Relaxed structures from a DFT study of these cases:
- the Co-O pair (Co on Al's site and interstitial O) in Al (Fm-3m); 108-site supercell
- Co on Al's site in Al (Fm-3m); 108-site supercell
- interstitial O in Al (Fm-3m); 108-site supercell

They can include metastable forms, forms that only their symmetry keeps from distorting, and reference structures, such as a clean host or a free molecule. Many lattices were held, and may come from another functional. Learned potentials proposed many of the starting structures, and made any amorphous part.

A supercell with Co in place of Al and interstitial O (107 Al, 1 Co and 1 O atoms), relaxed in r2SCAN:
109
Lattice="0 0 11.9621 11.9621 0 0 0 11.9621 0" pbc="T T T"
Al 3.999 3.985 0
Al 7.973 7.952 0.002
Al 11.959 7.986 0
Al 3.965 11.96 0.002
O 6.979 10.967 0.995
Al 9.937 0.005 1.918
Al 7.98 1.962 1.918
Al 1.992 0.004 1.995
Al 3.982 2.007 1.99
Al 11.951 1.982 1.973
Al 1.984 3.993 2.001
Al 5.995 3.975 1.979
Al 9.957 3.976 1.973
Al 0.006 5.971 2.001
Al 3.983 5.971 1.996
Al 7.979 5.98 1.995
Al 5.975 7.94 2
Al 1.983 7.97 1.996
Al 9.981 7.969 1.99
Al 3.953 9.963 2
Al 11.95 9.983 1.979
Al 5.921 0.059 2.053
Al 8.033 9.909 2.053
Al 3.968 0.004 4.007
Al 11.959 0 3.976
Al 1.982 2.008 3.994
Al 5.984 2.007 3.993
Al 9.959 1.984 3.963
Al 3.979 3.995 3.996
Al 7.975 3.985 3.976
Al 11.96 3.985 3.978
Al 1.992 5.979 3.991
Al 5.978 5.971 3.992
Al 9.983 5.969 3.994
Al 0.007 7.966 3.996
Al 3.975 7.963 3.999
Al 7.979 7.955 4.007
Al 1.983 9.966 3.992
Al 5.975 9.963 4.022
Al 9.981 9.972 3.993
Al 7.973 11.96 4.01
Al 1.985 0.004 5.99
Al 5.979 0.004 5.982
Al 9.977 0.005 5.966
Al 0.001 1.998 5.978
Al 3.981 2.008 5.993
Al 7.979 2.003 5.966
Al 1.989 3.997 5.986
Al 5.973 3.993 5.991
Al 9.973 3.989 5.978
Al 0.01 5.976 5.986
Al 3.983 5.979 5.983
Al 7.979 5.972 5.99
Al 1.992 7.971 5.983
Al 5.978 7.97 5.992
Al 9.983 7.968 5.993
Al 0.006 9.961 5.991
Al 3.983 9.966 5.992
Al 7.979 9.967 5.982
Al 7.98 0.006 7.93
Al 0.006 0.007 7.969
Al 3.999 0 7.977
Al 1.997 1.998 7.973
Al 6.002 1.982 7.986
Al 9.967 1.992 7.97
Al 0.004 3.991 7.971
Al 3.996 3.985 7.977
Al 7.982 3.993 7.969
Al 1.989 5.976 7.965
Al 5.973 5.971 7.969
Al 9.973 5.984 7.973
Al 3.979 7.966 7.967
Al 7.975 7.986 7.977
Al 11.96 7.984 7.977
Al 1.984 9.961 7.969
Al 5.995 9.983 7.987
Al 9.957 9.989 7.986
Al 2.009 0.005 9.96
Al 6.056 0.005 10
Al 9.943 0.015 9.994
Al 0.004 1.992 9.97
Al 4.012 1.984 9.978
Al 7.99 1.969 9.994
Al 1.997 3.989 9.964
Al 6.002 3.976 9.98
Al 9.967 3.992 9.97
Al 0.001 5.984 9.964
Al 3.981 5.969 9.954
Al 7.979 5.996 9.96
Al 1.982 7.968 9.954
Al 5.984 7.969 9.956
Al 9.959 7.999 9.978
Al 3.982 9.972 9.956
Al 7.98 10.044 10
Al 11.951 9.989 9.98
Co 8.195 0.22 11.742
Al 9.943 1.969 11.947
Al 5.921 9.909 11.903
Al 0.044 0.006 11.956
Al 2.009 2.003 11.957
Al 6.056 1.962 11.957
Al 0.006 3.993 11.955
Al 7.98 4.032 11.956
Al 1.985 5.972 11.958
Al 5.979 5.98 11.958
Al 9.977 5.996 11.957
Al 3.968 7.955 11.958
Al 1.992 9.967 11.958
Al 9.937 10.044 11.957

A supercell with Co in place of Al and interstitial O (107 Al, 1 Co and 1 O atoms), relaxed in r2SCAN:
109
Lattice="0 0 11.9621 11.9621 0 0 0 11.9621 0" pbc="T T T"
Al 6.004 1.929 0.03
Al 9.921 1.946 0.036
Al 1.996 1.994 0.007
Al 0.003 3.991 0.003
Al 3.979 3.996 0.012
Al 7.968 4.024 0.02
Al 1.995 5.983 0
Al 5.966 5.985 0.013
Al 9.969 5.984 0.007
Al 7.972 7.945 0.008
Al 0.009 7.966 0.012
Al 3.99 7.977 0.003
Al 1.997 9.954 0.013
Al 6.045 10.033 0.006
Al 9.904 9.992 0.03
Co 7.959 11.947 0.03
Al 0.036 11.956 0.02
Al 3.957 11.96 0.008
Al 7.968 1.926 1.931
Al 7.97 10.026 1.943
Al 6.039 11.957 1.943
Al 9.901 11.955 1.931
Al 3.995 1.985 1.992
Al 11.948 1.98 1.984
Al 1.996 3.991 2
Al 5.981 3.979 1.993
Al 9.954 3.974 1.984
Al 0.004 5.984 2
Al 3.982 5.988 2.007
Al 7.967 5.986 2.005
Al 2.001 7.969 2.007
Al 5.991 7.992 1.981
Al 9.959 7.982 1.992
Al 4.005 9.978 1.981
Al 11.954 9.969 1.993
Al 1.999 11.955 2.005
Al 9.956 1.982 3.948
Al 11.959 0.001 3.976
Al 2.007 2.007 3.977
Al 5.991 1.978 3.962
Al 0.01 3.997 3.968
Al 3.994 3.986 3.985
Al 7.976 3.985 3.976
Al 2 5.988 3.99
Al 5.972 5.982 3.987
Al 9.982 5.994 3.977
Al 3.985 7.973 3.977
Al 7.968 7.969 3.975
Al 11.961 7.981 3.985
Al 1.994 9.96 3.987
Al 5.98 9.968 3.959
Al 9.952 9.979 3.962
Al 3.982 11.955 3.975
Al 7.97 11.957 3.995
Al 0.027 2.008 5.948
Al 9.983 4.015 5.948
Al 1.998 0.002 5.98
Al 9.97 0.002 5.951
Al 3.986 1.999 5.978
Al 7.977 1.995 5.951
Al 2.008 4.004 5.968
Al 5.974 3.989 5.977
Al 0.017 5.995 5.968
Al 3.985 5.983 5.978
Al 7.977 5.986 5.98
Al 1.995 7.972 5.978
Al 5.962 7.96 5.968
Al 9.974 7.973 5.978
Al 3.973 9.95 5.968
Al 7.967 9.942 5.961
Al 0.001 9.962 5.977
Al 5.955 11.954 5.961
Al 10.057 2.083 7.882
Al 7.898 11.885 7.882
Al 0.02 0.005 7.979
Al 2.008 2.004 7.969
Al 5.966 1.979 7.995
Al 0.03 4.018 7.965
Al 3.99 3.988 7.981
Al 7.98 4.007 7.979
Al 2.006 5.994 7.969
Al 5.975 5.982 7.979
Al 9.979 5.995 7.969
Al 0 7.978 7.981
Al 3.982 7.969 7.976
Al 7.973 7.967 7.978
Al 1.995 9.962 7.979
Al 5.969 9.957 7.988
Al 9.954 9.954 7.995
Al 3.98 11.96 7.978
O 8.981 1.007 8.952
Al 2.003 -0.001 9.968
Al 0.012 1.984 9.975
Al 3.994 1.981 9.983
Al 2.002 3.993 9.96
Al 5.988 3.971 9.986
Al 9.959 3.999 9.975
Al 0.006 5.99 9.96
Al 3.982 5.988 9.967
Al 7.974 5.99 9.968
Al 2 7.97 9.967
Al 5.993 7.99 9.983
Al 9.956 7.981 9.983
Al 4.002 9.98 9.983
Al 7.973 10.001 10.033
Al 11.945 9.976 9.986
Al 6.014 11.96 10.033
Al 7.915 1.978 10.138
Al 9.953 11.902 10.138

A supercell with Co in place of Al and interstitial O (107 Al, 1 Co and 1 O atoms), relaxed in r2SCAN:
109
Lattice="0 0 11.9621 11.9621 0 0 0 11.9621 0" pbc="T T T"
Al 0.018 0 0.003
Al 9.92 1.944 0.012
Al 1.996 1.998 0.002
Al 6.049 1.96 0.02
Al 3.993 3.987 0.005
Al 7.986 4.025 0.012
Al 11.96 3.983 0.002
Al 1.98 5.968 0.013
Al 5.978 5.98 0.007
Al 9.972 5.984 0.004
Al 3.984 7.951 0.024
Al 7.977 7.956 0.003
Al 11.948 7.968 0.012
Al 1.975 9.96 0.023
Al 6.043 10.023 0.029
Al 9.915 10.041 0.007
Al 3.978 11.959 0.023
Co 8.03 0.044 0.055
Al 6.05 0.007 1.943
Al 9.915 0.008 1.94
Al 7.987 1.944 1.945
Al 7.981 10.041 1.94
Al 1.996 0 1.999
Al 4.011 1.984 1.983
Al 11.944 1.982 1.98
Al 1.991 3.988 2.001
Al 6.001 3.978 1.991
Al 9.964 3.977 1.989
Al 3.981 5.97 2.014
Al 7.979 5.984 1.997
Al 11.955 5.975 2.004
Al 1.98 7.961 2.014
Al 5.99 7.989 1.989
Al 9.957 7.995 1.982
Al 4.007 9.977 1.993
Al 11.935 9.978 1.989
Al 3.991 0.002 3.971
Al 7.978 0 4.006
Al 11.945 0.009 3.97
Al 1.98 2.016 3.975
Al 5.995 1.984 3.963
Al 9.954 1.982 3.97
Al 3.986 3.993 3.974
Al 7.977 3.983 3.985
Al 11.952 3.991 3.977
Al 1.988 5.98 3.995
Al 5.98 5.97 3.978
Al 9.979 5.975 3.98
Al 3.992 7.972 3.98
Al 7.987 7.968 3.973
Al 11.957 7.978 3.982
Al 1.988 9.962 3.983
Al 5.996 9.982 3.957
Al 9.964 9.978 3.961
Al 1.969 0.007 5.956
Al 5.979 -0.001 5.956
Al 9.973 0 5.983
Al 3.981 2.022 5.957
Al 7.977 1.998 5.983
Al 11.95 2.016 5.967
Al 1.98 4.006 5.967
Al 5.973 3.996 5.976
Al 9.975 3.988 5.978
Al 0.007 5.98 5.975
Al 3.986 5.976 5.975
Al 7.987 5.968 5.968
Al 1.992 7.968 5.98
Al 5.98 7.952 5.954
Al 9.989 7.961 5.967
Al 3.991 9.968 5.954
Al 7.998 9.96 5.962
Al 11.957 9.962 5.976
Al 3.907 0.08 7.895
Al 6.073 9.895 7.91
Al 11.946 0.002 7.978
Al 1.969 2.022 7.968
Al 5.996 2.01 7.997
Al 9.957 1.984 7.999
Al 3.988 3.996 7.976
Al 7.98 3.987 7.98
Al 11.949 3.993 7.973
Al 1.988 5.976 7.973
Al 5.974 5.967 7.969
Al 9.989 5.97 7.968
Al 3.99 7.948 7.978
Al 7.999 7.951 7.971
Al 11.955 7.972 7.979
Al 1.966 9.968 7.978
Al 9.968 9.977 7.994
Al 7.998 11.959 7.966
O 4.997 10.981 8.984
Al 1.968 -0.001 9.966
Al 9.918 0.007 10.037
Al 4.009 2.01 9.983
Al 7.994 1.96 10.036
Al 11.938 1.984 9.982
Al 1.989 3.996 9.96
Al 5.996 3.985 9.984
Al 9.966 3.978 9.988
Al 3.982 5.967 9.962
Al 7.982 5.98 9.966
Al 11.953 5.97 9.967
Al 1.967 7.952 9.967
Al 5.989 7.961 9.976
Al 9.964 7.989 9.978
Al 8.004 10.023 10.03
Al 11.931 9.982 9.984
Al 6.122 0.045 10.109
Al 3.923 9.895 10.061

A supercell with Co in place of Al and interstitial O (107 Al, 1 Co and 1 O atoms, net moment 1.3 μB), relaxed in r2SCAN with forces of up to 0.13 eV/Å left:
109
Lattice="0 0 11.9621 11.9621 0 0 0 11.9621 0" pbc="T T T"
Al 3.972 0.001 -0.001
Al 4 3.977 -0.001
Al 7.976 7.96 -0.001
Al 11.952 7.988 -0.001
O 6.973 10.961 1.002
Al 9.936 0.009 1.924
Al 7.983 1.962 1.924
Al 1.991 0.004 1.997
Al 5.925 0.058 2.05
Al 3.985 2.005 1.99
Al 11.949 1.983 1.974
Al 1.989 3.984 1.995
Al 5.993 3.977 1.982
Al 9.958 3.974 1.974
Al 3.986 5.974 1.993
Al 7.979 5.978 1.997
Al 11.959 5.976 1.995
Al 5.974 7.948 2.001
Al 1.987 7.973 1.993
Al 9.98 7.972 1.99
Al 8.033 9.913 2.05
Al 3.961 9.961 2.001
Al 11.952 9.98 1.982
Al 3.974 0.005 4.001
Al 7.976 0.001 4.002
Al 11.952 0.001 3.974
Al 1.989 1.996 3.987
Al 5.985 2.005 3.99
Al 9.958 1.983 3.961
Al 3.989 3.986 3.986
Al 7.975 3.977 3.974
Al 11.953 3.978 3.975
Al 1.993 5.981 3.984
Al 5.981 5.974 3.989
Al 9.971 5.976 3.987
Al 3.986 7.973 3.989
Al 7.979 7.961 4.001
Al 11.96 7.976 3.986
Al 1.987 9.969 3.989
Al 5.974 9.961 4.014
Al 9.98 9.972 3.99
Al 1.989 0.002 5.986
Al 5.978 0.004 5.984
Al 9.974 0.002 5.969
Al 3.988 1.996 5.986
Al 7.977 2 5.969
Al 11.957 1.993 5.977
Al 1.994 3.985 5.98
Al 5.98 3.984 5.986
Al 9.968 3.983 5.977
Al 3.99 5.981 5.981
Al 7.977 5.976 5.986
Al 11.96 5.982 5.98
Al 1.993 7.978 5.981
Al 5.981 7.973 5.988
Al 9.971 7.976 5.986
Al 3.986 9.969 5.988
Al 7.979 9.965 5.984
Al 11.959 9.967 5.986
Al 7.982 0.008 7.935
Al 4 0.001 7.985
Al 11.96 0.004 7.977
Al 1.997 1.993 7.979
Al 6.001 1.983 7.988
Al 9.964 1.989 7.978
Al 4 3.978 7.984
Al 7.979 3.985 7.977
Al 11.955 3.98 7.982
Al 1.994 5.982 7.977
Al 5.98 5.976 7.978
Al 9.968 5.985 7.979
Al 3.989 7.976 7.977
Al 7.975 7.988 7.985
Al 11.953 7.987 7.984
Al 1.989 9.967 7.978
Al 5.993 9.98 7.985
Al 9.958 9.988 7.988
Al 2.006 0.002 9.962
Al 6.051 0.009 10.001
Al 9.945 0.02 9.992
Al 4.014 1.983 9.979
Al 7.995 1.97 9.992
Al 11.959 1.989 9.973
Al 1.997 3.983 9.969
Al 6.001 3.974 9.979
Al 9.964 3.984 9.973
Al 3.988 5.976 9.966
Al 7.977 5.994 9.962
Al 11.957 5.985 9.969
Al 1.989 7.976 9.966
Al 5.985 7.972 9.957
Al 9.958 8.001 9.979
Al 3.985 9.972 9.957
Al 7.983 10.039 10.001
Al 11.949 9.988 9.979
Co 8.186 0.212 11.751
Al 9.945 1.97 11.942
Al 5.925 9.913 11.904
Al 0.04 0.008 11.954
Al 2.006 2 11.96
Al 6.051 1.962 11.953
Al 7.982 4.027 11.954
Al 11.96 3.985 11.958
Al 1.989 5.976 11.96
Al 5.978 5.978 11.958
Al 9.974 5.994 11.96
Al 3.974 7.961 11.957
Al 1.991 9.965 11.958
Al 9.936 10.039 11.953

A supercell with Co in place of Al (107 Al and 1 Co atoms, net moment 1.3 μB), relaxed in r2SCAN:
108
Lattice="0 0 11.9621 11.9621 0 0 0 11.9621 0" pbc="T T T"
Al 0.012 0 0
Al 3.975 0 0
Co 7.975 0 0
Al 6.048 1.927 0
Al 9.902 1.927 0
Al 1.994 1.996 0
Al 3.996 3.979 0
Al 7.975 4 0
Al 11.954 3.979 0
Al 1.994 5.981 0
Al 5.979 5.981 0
Al 9.97 5.981 0
Al 3.996 7.983 0
Al 7.975 7.962 0
Al 11.954 7.983 0
Al 1.994 9.967 0
Al 6.048 10.035 0
Al 9.902 10.035 0
Al 6.048 0 1.927
Al 9.902 0 1.927
Al 7.975 1.927 1.927
Al 7.975 10.035 1.927
Al 1.994 0 1.996
Al 4.011 1.978 1.978
Al 11.939 1.978 1.978
Al 1.994 3.984 1.995
Al 5.997 3.964 1.978
Al 9.953 3.964 1.978
Al 3.991 5.981 1.995
Al 7.975 5.981 1.996
Al 11.958 5.981 1.995
Al 1.994 7.979 1.995
Al 5.997 7.998 1.978
Al 9.953 7.998 1.978
Al 4.011 9.984 1.978
Al 11.939 9.984 1.978
Al 3.996 0 3.979
Al 7.975 0 4
Al 11.954 0 3.979
Al 1.994 1.995 3.984
Al 5.997 1.978 3.964
Al 9.953 1.978 3.964
Al 3.996 3.979 3.979
Al 7.975 3.979 3.979
Al 11.954 3.979 3.979
Al 1.994 5.981 3.989
Al 5.979 5.981 3.984
Al 9.97 5.981 3.984
Al 3.996 7.983 3.979
Al 7.975 7.983 3.979
Al 11.954 7.983 3.979
Al 1.994 9.967 3.984
Al 5.997 9.984 3.964
Al 9.953 9.984 3.964
Al 1.994 0 5.981
Al 5.979 0 5.981
Al 9.97 0 5.981
Al 3.991 1.995 5.981
Al 7.975 1.996 5.981
Al 11.958 1.995 5.981
Al 1.994 3.989 5.981
Al 5.979 3.984 5.981
Al 9.97 3.984 5.981
Al 0.002 5.981 5.981
Al 3.985 5.981 5.981
Al 7.975 5.981 5.981
Al 1.994 7.973 5.981
Al 5.979 7.979 5.981
Al 9.97 7.979 5.981
Al 3.991 9.967 5.981
Al 7.975 9.967 5.981
Al 11.958 9.967 5.981
Al 3.996 0 7.983
Al 7.975 0 7.962
Al 11.954 0 7.983
Al 1.994 1.995 7.979
Al 5.997 1.978 7.998
Al 9.953 1.978 7.998
Al 3.996 3.979 7.983
Al 7.975 3.979 7.983
Al 11.954 3.979 7.983
Al 1.994 5.981 7.973
Al 5.979 5.981 7.979
Al 9.97 5.981 7.979
Al 3.996 7.983 7.983
Al 7.975 7.983 7.983
Al 11.954 7.983 7.983
Al 1.994 9.967 7.979
Al 5.997 9.984 7.998
Al 9.953 9.984 7.998
Al 1.994 0 9.967
Al 6.048 0 10.035
Al 9.902 0 10.035
Al 7.975 1.927 10.035
Al 4.011 1.978 9.984
Al 11.939 1.978 9.984
Al 1.994 3.984 9.967
Al 5.997 3.964 9.984
Al 9.953 3.964 9.984
Al 3.991 5.981 9.967
Al 7.975 5.981 9.967
Al 11.958 5.981 9.967
Al 1.994 7.979 9.967
Al 5.997 7.998 9.984
Al 9.953 7.998 9.984
Al 4.011 9.984 9.984
Al 7.975 10.035 10.035
Al 11.939 9.984 9.984
